Relaxed structures from a DFT study of the 180° domain wall on (10-10) in wurtzite Al0.417In0.583N

They can include metastable forms and reference structures, such as a clean host or a free molecule. Learned potentials proposed many of the starting structures, and made any amorphous part.

The alloy with the wall at one place (Al45In63N108), relaxed in r2SCAN+rVV10:
216
Lattice="10.8497 0 0.0146 0 10.0296 -0.0051 0.0345 1.6599 26.1311" pbc="T T T"
N 2.989 2.436 0.786
N 8.307 5.795 0.932
N 8.466 8.945 0.932
In 5.151 2.35 1.005
In 10.515 5.723 1.035
N 2.943 5.764 1.009
In 5.167 5.812 1.032
Al 5.146 9.117 1.048
Al 10.366 9.122 1.015
Al 10.432 2.422 1.056
N 3.251 9.056 1.073
N 8.517 2.541 1.207
N 0.161 0.738 1.728
N 5.947 7.61 1.823
In 2.35 0.74 1.885
N 5.987 4.071 1.908
Al 7.866 4.182 1.931
Al 7.831 7.43 1.875
In 7.765 0.66 1.957
In 2.281 4.023 1.958
In 2.266 7.476 2.015
N 0.115 7.607 1.978
N 5.626 0.583 2.082
N 0.143 3.905 2.068
In 10.485 0.751 3.848
N 8.469 4.299 3.777
Al 10.34 7.445 3.799
In 5.2 7.495 3.817
N 8.39 7.46 3.797
N 3.159 0.75 3.926
Al 5.09 0.694 3.902
N 3.043 4.09 3.945
In 5.159 4.088 3.871
Al 10.38 4.13 3.864
N 8.389 0.549 3.99
N 3.095 7.411 3.973
N 0.102 5.8 4.562
N 0.234 8.921 4.7
N 5.695 2.247 4.767
In 7.839 2.45 4.781
N 5.96 5.796 4.849
Al 7.851 5.853 4.762
Al 7.754 9.035 4.83
N 5.842 9.244 4.833
N 0.134 2.601 4.877
In 2.238 5.765 4.947
In 2.3 2.411 4.977
In 2.354 9.098 4.987
N 8.323 5.94 6.627
N 8.676 2.445 6.747
In 10.475 5.788 6.711
N 8.273 8.927 6.68
In 10.442 9.092 6.745
In 4.969 2.391 6.769
Al 10.556 2.461 6.758
In 5.029 5.814 6.784
In 5.068 9.062 6.841
N 2.859 5.763 7.041
N 2.843 2.419 7.08
N 2.891 9.122 7.091
N 0.373 0.878 7.606
N 0.385 3.997 7.622
In 7.825 0.758 7.718
In 7.815 4.135 7.704
N 0.489 7.446 7.734
Al 7.708 7.408 7.683
N 5.726 0.755 7.813
N 5.706 4.089 7.756
Al 2.273 0.761 7.876
Al 2.277 4.094 7.858
Al 2.357 7.437 7.893
N 5.805 7.396 8.004
N 8.418 7.388 9.435
In 10.557 0.747 9.701
N 2.798 4.109 9.715
In 4.967 4.132 9.735
In 10.544 4.103 9.685
N 2.993 7.436 9.721
Al 4.957 7.413 9.74
In 10.538 7.462 9.719
N 2.765 0.743 9.763
In 4.952 0.743 9.762
N 8.415 0.916 9.782
N 8.395 3.997 9.753
N 5.874 2.444 10.65
Al 2.307 2.458 10.618
Al 7.756 2.466 10.642
N 5.599 8.932 10.607
In 7.723 9.087 10.557
N 0.462 2.424 10.677
N 0.524 5.788 10.665
Al 2.407 5.788 10.663
In 7.644 5.777 10.651
Al 2.321 9.059 10.653
N 5.487 5.933 10.822
N 0.427 9.117 10.851
N 2.936 2.575 12.408
N 8.298 2.603 12.471
N 2.848 8.927 12.475
N 8.675 9.024 12.473
In 10.452 2.417 12.62
In 5.082 2.494 12.627
N 3 5.787 12.55
In 10.532 5.796 12.636
In 4.98 8.952 12.645
N 8.419 5.621 12.651
Al 4.975 5.795 12.679
Al 10.559 9.092 12.652
Al 2.392 4.136 13.366
Al 7.7 4.103 13.448
Al 2.257 7.388 13.425
In 2.299 10.794 13.4
N 0.511 4.079 13.458
N 5.771 4.285 13.532
N 5.756 10.721 13.464
In 7.965 10.766 13.458
In 7.857 7.427 13.569
N 0.325 7.587 13.576
N 5.654 7.241 13.68
N 0.087 10.641 13.686
N 2.658 4.06 15.226
N 7.843 4.013 15.346
N 2.34 7.376 15.31
Al 5.914 4.133 15.424
Al 5.909 7.373 15.543
Al 0.448 7.499 15.488
N 2.299 10.783 15.528
In 0.498 4.032 15.555
N 8.038 10.6 15.591
Al 0.389 10.69 15.598
In 5.855 10.714 15.561
N 7.814 7.606 15.72
N 5.306 2.588 16.345
N 5.416 5.725 16.296
In 3.248 5.753 16.316
N 10.689 5.911 16.338
In 8.56 5.736 16.41
N 5.176 8.876 16.361
In 3.065 9.027 16.389
In 3.142 2.447 16.48
In 8.626 2.378 16.504
Al 8.695 9.099 16.481
N 10.643 9.063 16.488
N 10.776 2.241 16.633
In 6.013 9.07 18.312
N 8.164 9.267 18.308
In 5.967 2.428 18.391
N 2.593 5.579 18.377
In 5.893 5.626 18.384
In 0.447 5.689 18.385
N 2.265 9.034 18.362
Al 0.383 9.111 18.363
Al 0.421 2.352 18.485
N 2.32 2.556 18.499
N 8.068 5.509 18.514
N 8.117 2.361 18.627
N 5.28 7.395 19.343
N 10.74 7.537 19.312
N 5.155 10.734 19.283
N 4.956 3.995 19.383
Al 8.7 3.977 19.434
Al 3.072 4.061 19.373
In 3.129 7.379 19.403
In 8.606 7.433 19.375
In 3.03 10.747 19.356
Al 8.747 10.735 19.376
N 10.696 10.737 19.371
N 10.612 3.907 19.476
N 7.984 4.044 21.182
N 2.425 4.188 21.174
N 8.082 10.557 21.174
Al 0.441 10.725 21.235
Al 0.508 4.002 21.256
In 5.837 4.017 21.318
In 5.93 10.701 21.264
In 0.48 7.412 21.354
In 5.817 7.403 21.386
N 7.986 7.557 21.428
N 2.346 10.559 21.38
N 2.617 7.381 21.51
N 10.838 2.361 22.106
In 8.665 2.307 22.239
In 3.122 2.382 22.221
Al 3.056 5.673 22.246
N 10.523 9.244 22.153
N 10.816 5.507 22.348
N 4.949 5.68 22.256
In 8.685 5.733 22.288
Al 3.119 9.057 22.265
N 5.002 9.123 22.315
Al 8.658 9.107 22.254
N 5.298 2.304 22.466
N 2.475 9.106 24.021
N 2.417 5.505 24.071
In 0.445 2.45 24.244
Al 0.482 5.625 24.199
In 5.828 5.692 24.189
In 0.35 9.104 24.165
N 8.184 9.086 24.167
In 5.993 9.153 24.229
N 7.866 2.222 24.286
Al 5.927 2.333 24.255
N 2.549 2.512 24.26
N 7.937 5.901 24.28
N 5.155 3.871 25.002
Al 3.203 4.045 25.044
N 10.575 7.213 24.995
In 3.028 7.33 25.014
N 5.17 7.441 25.083
Al 8.631 7.431 25.116
In 3.245 10.75 25.092
In 8.509 4.079 25.19
Al 8.604 10.693 25.155
N 10.694 4.221 25.291
N 10.517 10.784 25.266
N 5.429 10.902 25.299

The alloy with the wall at one place (Al45In63N108), relaxed in r2SCAN+rVV10:
216
Lattice="10.8497 0 0 0 10.0296 0 -0.1104 1.6435 26.125" pbc="T T T"
N 3.02 9.077 0.739
N 3.125 2.463 0.776
N 8.277 9.076 0.787
Al 5.031 2.374 0.901
Al 4.959 9.159 0.87
In 5.149 5.716 1.011
N 2.984 5.773 0.971
Al 10.419 2.522 1.108
N 8.482 5.617 1.103
Al 10.408 5.682 1.129
In 10.428 9.087 1.06
N 8.532 2.517 1.195
N 5.474 0.736 1.737
In 2.356 0.768 1.795
N 5.907 3.851 1.77
In 2.206 4.043 1.824
N 5.619 7.643 1.802
In 7.63 0.73 1.899
N 0.221 0.923 1.852
In 2.252 7.476 1.924
N 0.074 4.103 2.034
Al 7.815 4.064 1.953
In 7.766 7.423 2.004
N 0.069 7.262 2.115
N 2.984 4.059 3.809
In 5.107 4.068 3.779
N 8.397 4.232 3.787
N 2.813 0.546 3.903
In 4.99 0.636 3.852
In 10.43 0.687 3.888
Al 10.315 4.145 3.855
In 5.026 7.444 3.858
N 8.291 0.539 3.951
Al 10.368 7.369 3.974
N 2.885 7.562 3.995
N 8.455 7.415 4.082
N 0.096 2.584 4.731
N -0.004 5.729 4.821
In 2.155 5.724 4.815
Al 7.842 5.742 4.843
N 5.939 5.758 4.788
In 2.25 2.375 4.862
N 5.614 2.361 4.877
In 7.757 2.44 4.854
N 0.272 8.906 4.905
N 5.908 9.05 4.901
Al 7.789 9.016 4.896
Al 2.184 9.077 4.854
N 8.54 9.067 6.647
N 2.791 9.24 6.648
N 8.442 5.565 6.694
Al 10.346 5.729 6.683
Al 10.438 9.008 6.728
In 10.504 2.406 6.826
N 2.954 5.547 6.8
In 5.089 5.724 6.771
In 4.945 9.041 6.808
In 4.895 2.428 6.884
N 8.403 2.559 6.883
N 2.702 2.362 7.003
N 0.309 4.292 7.559
N 0.01 7.353 7.552
In 2.246 7.393 7.614
N 0.23 0.502 7.74
Al 2.163 0.652 7.71
N 5.675 0.704 7.73
In 7.83 0.732 7.725
Al 2.191 4.08 7.684
N 5.936 4.065 7.714
Al 7.822 4.086 7.743
In 7.855 7.348 7.755
N 5.644 7.393 7.957
N 2.356 4.114 9.529
N 2.284 10.56 9.61
Al 0.336 0.643 9.692
In 0.141 4.123 9.698
N 8.073 4.075 9.72
N 2.317 7.537 9.714
In 5.633 0.647 9.808
In 5.828 4.147 9.805
In 0.157 7.426 9.751
Al 5.756 7.391 9.834
N 7.798 0.889 9.865
N 7.713 7.275 9.953
N 10.439 2.208 10.476
In 2.917 2.359 10.538
Al 8.551 2.415 10.629
In 3.041 5.779 10.62
N 4.87 8.872 10.63
Al 2.93 9.051 10.592
N 5.028 2.437 10.683
Al 8.414 5.667 10.749
N 5.19 5.902 10.826
In 8.47 9.142 10.767
N 10.591 9.255 10.764
N 10.303 5.757 10.881
N 2.239 9.066 12.387
N 2.239 2.424 12.536
N 7.722 5.523 12.538
N 2.114 5.741 12.541
In 0.131 2.387 12.596
In 5.916 2.43 12.595
N 8.144 2.421 12.583
Al 5.809 5.732 12.609
Al 0.24 5.776 12.61
In 5.708 9.01 12.619
Al 0.322 9.09 12.573
N 7.829 9.261 12.805
N 5.11 4.214 13.433
N 10.581 7.45 13.356
Al 8.528 4.085 13.539
In 8.428 7.329 13.539
In 3.035 7.394 13.514
In 2.907 10.742 13.542
N 5.027 10.783 13.518
In 2.962 4.1 13.572
N 10.426 4.264 13.598
Al 8.574 10.804 13.587
N 5.238 7.203 13.662
N 10.485 10.559 13.662
Al 0.181 4.095 15.416
In 5.855 4.137 15.419
N 8.007 4.072 15.405
In 0.247 7.433 15.449
N 7.973 10.976 15.382
N 2.08 4.114 15.541
Al 5.788 7.336 15.485
N 2.345 7.409 15.519
Al 0.245 10.77 15.489
N 2.133 10.768 15.536
In 5.828 10.754 15.464
N 7.725 7.216 15.584
N 10.464 2.426 16.223
Al 8.551 2.486 16.341
N 5.135 8.918 16.279
N 5.04 2.451 16.406
N 10.357 5.614 16.355
Al 8.458 5.652 16.424
N 5.135 5.854 16.416
In 8.489 9.106 16.377
In 2.92 2.433 16.545
In 3.018 5.728 16.586
In 2.984 9.108 16.566
N 10.65 9.245 16.575
N 7.948 2.554 18.19
In 0.284 2.438 18.313
N 7.904 5.592 18.269
In 0.308 5.725 18.35
N 7.724 9.113 18.329
In 5.763 2.445 18.393
In 5.739 5.711 18.447
Al 0.412 9.123 18.406
In 5.625 9.06 18.356
N 2.435 2.444 18.666
N 2.459 5.715 18.703
N 2.338 9.098 18.67
Al 8.41 4.065 19.269
In 8.49 7.414 19.309
N 10.624 7.571 19.263
N 10.629 10.646 19.278
N 4.867 10.786 19.31
In 8.505 10.797 19.309
N 10.29 4.086 19.423
N 4.858 7.396 19.371
N 4.951 4.043 19.539
Al 3.064 4.058 19.515
Al 2.987 7.417 19.505
Al 2.987 10.791 19.465
N 7.573 4.058 21.023
N 2.549 4.041 21.349
In 0.405 4.1 21.334
Al 5.638 4.052 21.294
In 0.386 7.426 21.33
In 5.665 7.398 21.334
N 7.796 10.618 21.312
In 0.394 10.769 21.322
N 2.584 10.817 21.348
In 5.652 10.808 21.295
N 2.556 7.419 21.4
N 7.823 7.561 21.351
In 8.346 2.414 22.248
N 4.936 5.572 22.154
Al 3.042 5.68 22.24
In 8.478 5.698 22.16
Al 3.051 9.145 22.232
Al 8.457 9.115 22.232
Al 3.131 2.439 22.278
N 10.469 2.433 22.329
N 4.898 9.111 22.276
N 10.334 9.089 22.263
N 5.063 2.561 22.371
N 10.598 5.759 22.53
N 2.425 9.31 24.018
N 2.552 2.419 24.122
N 2.341 5.544 24.058
In 5.665 5.637 24.149
N 7.763 5.691 24.137
N 7.916 9.229 24.063
Al 5.661 2.405 24.218
In 0.278 9.086 24.244
In 5.768 9.194 24.202
N 7.574 2.264 24.266
In 0.403 2.495 24.313
Al 0.392 5.711 24.339
Al 3.097 4.024 25.008
In 2.904 7.436 24.972
N 5.077 7.418 25.044
Al 3.082 10.822 24.97
Al 8.391 10.773 25.043
N 5.02 3.902 25.141
In 8.45 7.424 25.09
N 10.294 10.818 25.078
N 4.98 10.927 25.11
In 8.398 4.006 25.186
N 10.607 4.251 25.346
N 10.702 7.268 25.35

The alloy with the wall at one place (Al45In63N108), relaxed in r2SCAN+rVV10:
216
Lattice="10.8497 0 0 0 10.0296 0 -0.1104 1.6435 26.125" pbc="T T T"
N 3.021 9.077 0.746
N 3.126 2.463 0.787
N 8.278 9.074 0.797
Al 5.033 2.373 0.9
Al 4.962 9.158 0.868
In 5.155 5.717 1.008
N 2.988 5.774 0.981
Al 10.421 2.522 1.121
N 8.484 5.617 1.111
Al 10.409 5.681 1.143
In 10.428 9.085 1.075
N 8.535 2.517 1.202
N 5.48 0.735 1.729
In 2.357 0.766 1.805
N 5.912 3.851 1.763
In 2.21 4.046 1.84
N 5.625 7.643 1.798
In 7.635 0.729 1.908
N 0.222 0.923 1.868
In 2.254 7.476 1.936
Al 7.819 4.062 1.96
In 7.771 7.422 2.017
N 0.078 4.103 2.051
N 0.072 7.259 2.137
In 4.99 0.63 3.837
N 2.987 4.068 3.828
In 5.112 4.065 3.767
N 8.403 4.229 3.791
In 5.03 7.443 3.85
N 2.813 0.542 3.916
In 10.437 0.685 3.907
Al 10.317 4.146 3.874
N 8.301 0.537 3.957
Al 10.372 7.365 3.999
N 2.89 7.564 4.005
N 8.461 7.413 4.092
N 5.633 2.354 4.848
N 0.091 2.587 4.762
In 2.155 5.735 4.841
N 5.95 5.756 4.769
In 2.247 2.377 4.87
In 7.777 2.436 4.868
N -0.003 5.721 4.858
Al 7.858 5.736 4.854
N 0.272 8.906 4.932
N 5.919 9.05 4.888
Al 7.805 9.018 4.909
Al 2.185 9.071 4.877
N 8.452 5.558 6.705
In 5.053 5.715 6.72
Al 10.374 5.72 6.73
N 8.544 9.062 6.663
N 2.776 9.233 6.669
In 4.905 2.411 6.836
N 2.92 5.566 6.827
Al 10.448 9.007 6.759
In 4.937 9.051 6.775
In 10.516 2.417 6.859
N 8.398 2.564 6.902
N 2.695 2.357 6.998
N 0.076 7.358 7.589
Al 2.165 0.653 7.745
N 5.7 0.7 7.737
Al 2.241 4.07 7.741
N 5.895 4.07 7.702
N 0.352 4.29 7.691
In 7.763 7.341 7.738
In 2.257 7.408 7.73
N 0.234 0.505 7.826
In 7.81 0.73 7.77
Al 7.759 4.09 7.753
N 5.594 7.378 7.936
N 2.984 4.06 9.464
N 2.797 10.553 9.526
In 4.946 0.647 9.686
Al 10.47 0.675 9.696
In 5.148 4.138 9.676
N 8.174 4.095 9.67
In 10.349 4.103 9.67
Al 5.022 7.4 9.732
In 10.472 7.417 9.728
N 3.056 7.57 9.739
N 8.569 0.869 9.783
N 8.357 7.235 9.801
N 0.161 2.264 10.544
N 5.883 2.345 10.548
In 2.279 2.35 10.517
Al 7.771 2.419 10.612
In 2.391 5.734 10.627
N 5.672 8.915 10.572
Al 2.248 9.095 10.584
Al 7.69 5.698 10.664
N 5.752 5.922 10.744
In 7.774 9.11 10.68
N 0.295 9.224 10.745
N 0.269 5.706 10.848
N 2.907 9.102 12.347
N 8.475 5.559 12.421
N 3.009 2.409 12.53
In 5.151 2.442 12.531
N 8.226 2.429 12.512
In 10.381 2.376 12.615
N 3.27 5.717 12.575
Al 10.371 5.721 12.569
Al 5.153 5.785 12.569
In 5.031 8.975 12.588
Al 10.425 9.118 12.584
N 8.53 9.251 12.693
N 5.904 4.251 13.313
N 0.019 7.409 13.315
Al 7.804 4.071 13.412
In 2.274 7.387 13.413
N 5.902 10.707 13.386
In 7.89 7.346 13.48
In 2.281 10.729 13.519
Al 7.798 10.836 13.456
In 2.319 4.117 13.558
N 0.114 4.228 13.575
N 5.681 7.246 13.619
N 0.104 10.595 13.65
N 7.993 4.079 15.372
In 5.798 4.158 15.426
N 7.957 10.982 15.362
Al 0.173 4.081 15.482
In 0.087 7.428 15.494
N 2.227 7.408 15.526
Al 5.812 7.355 15.498
In 5.765 10.752 15.487
N 7.761 7.238 15.641
Al 0.248 10.785 15.553
N 2.156 10.788 15.641
N 2.071 4.113 15.674
N 10.445 2.425 16.249
Al 8.533 2.491 16.297
N 5.096 8.912 16.274
N 5.03 2.463 16.395
Al 8.438 5.632 16.416
N 10.323 5.586 16.387
N 5.109 5.882 16.401
In 8.466 9.156 16.37
In 2.932 2.443 16.611
In 2.997 5.772 16.585
In 2.952 9.072 16.567
N 10.62 9.263 16.601
N 7.942 2.558 18.177
In 0.266 2.443 18.338
N 7.878 5.586 18.268
N 7.701 9.124 18.331
In 5.77 2.45 18.395
In 0.302 5.723 18.368
In 5.719 5.716 18.444
Al 0.397 9.125 18.425
In 5.604 9.065 18.359
N 2.413 2.448 18.711
N 2.451 5.725 18.715
N 2.323 9.094 18.684
Al 8.395 4.066 19.268
In 8.469 7.416 19.295
N 10.604 7.571 19.269
N 10.615 10.647 19.295
N 4.851 10.796 19.305
In 8.491 10.802 19.311
N 10.273 4.092 19.441
N 4.844 7.399 19.372
N 4.939 4.044 19.535
Al 3.051 4.066 19.53
Al 2.973 7.421 19.52
Al 2.971 10.791 19.479
N 7.561 4.057 21.026
In 0.396 4.102 21.349
Al 5.628 4.054 21.294
In 0.372 7.427 21.337
In 5.659 7.4 21.335
N 7.817 7.563 21.348
N 7.786 10.621 21.317
In 0.385 10.771 21.337
In 5.642 10.811 21.294
N 2.54 4.046 21.364
N 2.545 7.421 21.413
N 2.576 10.816 21.362
N 4.929 5.574 22.155
In 8.469 5.7 22.16
Al 3.042 9.145 22.243
Al 8.448 9.116 22.235
Al 3.123 2.441 22.287
In 8.336 2.416 22.254
N 10.459 2.435 22.343
Al 3.034 5.684 22.252
N 4.891 9.113 22.275
N 10.326 9.09 22.274
N 5.056 2.563 22.372
N 10.588 5.762 22.542
N 2.419 9.31 24.029
N 2.546 2.42 24.132
N 2.335 5.546 24.069
In 5.661 5.638 24.149
N 7.761 5.692 24.142
N 7.913 9.229 24.069
Al 5.656 2.406 24.22
In 5.764 9.195 24.201
N 7.57 2.265 24.275
In 0.398 2.495 24.325
Al 0.387 5.713 24.349
In 0.272 9.086 24.254
Al 3.092 4.026 25.017
In 2.898 7.437 24.983
N 5.071 7.419 25.042
Al 3.077 10.822 24.977
N 5.014 3.903 25.141
In 8.448 7.424 25.099
Al 8.389 10.773 25.052
N 10.292 10.817 25.092
N 4.975 10.927 25.109
In 8.397 4.008 25.193
N 10.606 4.252 25.358
N 10.701 7.269 25.363

The alloy with the wall at one place (Al45In63N108), relaxed in r2SCAN+rVV10:
216
Lattice="10.8497 0 0 0 10.0296 0 -0.1104 1.6435 26.125" pbc="T T T"
N 2.999 9.077 0.745
N 3.103 2.464 0.786
N 8.255 9.076 0.81
Al 5.011 2.375 0.895
Al 4.94 9.158 0.864
In 5.133 5.717 0.999
N 2.966 5.774 0.977
Al 10.4 2.523 1.127
N 8.464 5.618 1.123
In 10.404 9.085 1.084
N 8.515 2.517 1.212
Al 10.388 5.682 1.151
N 5.46 0.736 1.725
In 2.339 0.766 1.806
N 5.893 3.853 1.759
In 2.192 4.047 1.841
N 5.604 7.641 1.794
In 7.615 0.732 1.918
N 0.204 0.924 1.872
In 2.237 7.475 1.935
Al 7.8 4.063 1.967
In 7.749 7.422 2.026
N 0.061 4.103 2.055
N 0.056 7.26 2.141
In 4.978 0.631 3.836
N 2.977 4.069 3.826
In 5.101 4.067 3.765
N 8.391 4.228 3.798
In 5.017 7.443 3.849
N 2.802 0.543 3.914
In 10.426 0.687 3.911
Al 10.306 4.146 3.878
N 8.291 0.539 3.964
Al 10.361 7.366 4.002
N 2.879 7.564 4.002
N 8.451 7.414 4.099
N 5.625 2.356 4.844
N 0.084 2.588 4.765
In 2.147 5.736 4.84
N 5.943 5.757 4.769
In 2.24 2.379 4.869
In 7.769 2.436 4.877
N -0.01 5.722 4.86
Al 7.85 5.737 4.859
N 0.265 8.907 4.934
N 5.911 9.05 4.883
Al 7.797 9.019 4.915
Al 2.178 9.072 4.875
N 8.451 5.559 6.711
In 5.054 5.716 6.722
Al 10.372 5.721 6.731
N 8.542 9.064 6.669
N 2.777 9.233 6.664
In 4.904 2.413 6.833
N 2.921 5.568 6.821
Al 10.447 9.007 6.76
In 4.937 9.051 6.773
In 10.517 2.417 6.863
N 8.399 2.563 6.91
N 2.694 2.357 6.997
N 0.08 7.358 7.589
Al 2.168 0.65 7.742
N 5.707 0.703 7.729
Al 2.244 4.073 7.738
N 5.9 4.069 7.701
N 0.354 4.292 7.691
In 7.766 7.343 7.747
In 2.262 7.409 7.729
N 0.237 0.503 7.827
In 7.816 0.731 7.783
Al 7.763 4.09 7.76
N 5.598 7.38 7.934
N 2.992 4.067 9.456
N 2.807 10.545 9.52
In 4.955 0.647 9.676
Al 10.483 0.672 9.697
In 5.155 4.136 9.673
N 8.185 4.095 9.681
In 10.359 4.11 9.67
Al 5.034 7.403 9.731
In 10.482 7.417 9.725
N 3.07 7.571 9.733
N 8.582 0.871 9.797
N 8.368 7.236 9.807
N 0.183 2.266 10.53
In 2.305 2.349 10.507
N 5.898 2.342 10.546
Al 7.784 2.42 10.628
In 2.4 5.741 10.629
N 5.696 8.92 10.563
Al 2.264 9.089 10.591
Al 7.71 5.699 10.678
N 5.767 5.919 10.737
In 7.801 9.11 10.703
N 0.307 9.221 10.751
N 0.276 5.709 10.855
N 8.491 5.579 12.443
N 2.917 9.098 12.352
N 3.027 2.401 12.511
In 5.191 2.437 12.53
N 8.243 2.434 12.536
Al 5.154 5.769 12.541
In 10.394 2.375 12.581
N 3.268 5.7 12.566
Al 10.393 5.743 12.579
In 5.047 9.017 12.565
Al 10.459 9.096 12.59
N 8.558 9.225 12.719
N 5.948 4.26 13.337
N 0.13 7.409 13.355
N 5.98 10.715 13.442
In 2.271 4.103 13.543
Al 7.832 4.087 13.46
In 7.798 7.34 13.516
In 2.315 7.381 13.469
In 2.247 10.733 13.514
Al 7.861 10.831 13.512
N 0.112 4.224 13.596
N 5.637 7.25 13.595
N 0.123 10.596 13.658
In 5.205 4.139 15.319
N 8.41 4.113 15.384
Al 10.368 4.085 15.415
Al 5.075 7.358 15.395
In 5.138 10.772 15.381
N 8.495 10.96 15.35
N 3.112 4.042 15.488
N 3.158 7.397 15.465
In 10.52 7.426 15.492
N 3.032 10.768 15.483
Al 10.408 10.797 15.48
N 8.417 7.22 15.561
N 0.108 2.444 16.209
N 5.619 8.918 16.212
N 5.976 2.436 16.282
Al 7.868 2.488 16.311
N 0.284 5.553 16.325
N 5.827 5.894 16.295
In 7.801 9.12 16.272
Al 7.742 5.683 16.379
In 2.319 2.412 16.51
In 2.431 9.074 16.546
N 0.174 9.28 16.536
In 2.468 5.716 16.556
N 7.957 2.552 18.26
N 7.844 5.59 18.301
In 5.485 9.071 18.328
In 5.711 2.448 18.378
In 0.087 2.453 18.393
In 0.182 5.729 18.445
In 5.616 5.715 18.414
N 7.63 9.12 18.365
Al 0.349 9.135 18.456
N 2.322 2.448 18.676
N 2.396 5.722 18.735
N 2.279 9.091 18.728
Al 8.335 4.08 19.304
In 8.399 7.423 19.298
N 10.535 7.593 19.286
N 10.547 10.634 19.318
N 4.787 10.813 19.286
In 8.424 10.773 19.334
N 4.787 7.397 19.357
N 4.883 4.035 19.514
Al 2.989 4.053 19.504
N 10.205 4.111 19.511
Al 2.925 7.41 19.523
Al 2.91 10.811 19.464
N 7.505 4.065 21.053
Al 5.579 4.054 21.288
In 5.622 7.4 21.319
N 7.733 10.619 21.345
In 5.594 10.812 21.279
N 2.506 4.04 21.355
In 0.368 4.103 21.392
In 0.326 7.434 21.352
N 2.498 7.418 21.415
N 7.774 7.565 21.365
In 0.342 10.772 21.353
N 2.531 10.823 21.355
N 4.886 5.578 22.143
Al 2.995 5.683 22.246
In 8.427 5.703 22.174
Al 3 9.146 22.234
Al 3.085 2.44 22.286
In 8.29 2.418 22.263
N 4.848 9.112 22.259
Al 8.404 9.115 22.253
N 10.283 9.093 22.29
N 10.415 2.433 22.359
N 5.015 2.561 22.366
N 10.547 5.769 22.558
N 2.386 9.312 24.025
N 2.512 2.42 24.132
N 2.301 5.543 24.066
In 5.628 5.638 24.138
N 7.877 9.228 24.086
Al 5.624 2.406 24.217
N 7.726 5.694 24.158
In 5.728 9.194 24.186
N 7.536 2.266 24.287
In 0.365 2.492 24.338
In 0.241 9.086 24.264
Al 0.355 5.716 24.359
Al 3.062 4.026 25.016
In 2.868 7.437 24.978
N 5.039 7.419 25.031
Al 3.047 10.822 24.976
N 4.983 3.905 25.134
In 8.416 7.425 25.112
Al 8.355 10.773 25.064
N 10.26 10.816 25.102
N 4.945 10.925 25.102
In 8.365 4.008 25.203
N 10.577 4.253 25.364
N 10.673 7.27 25.372
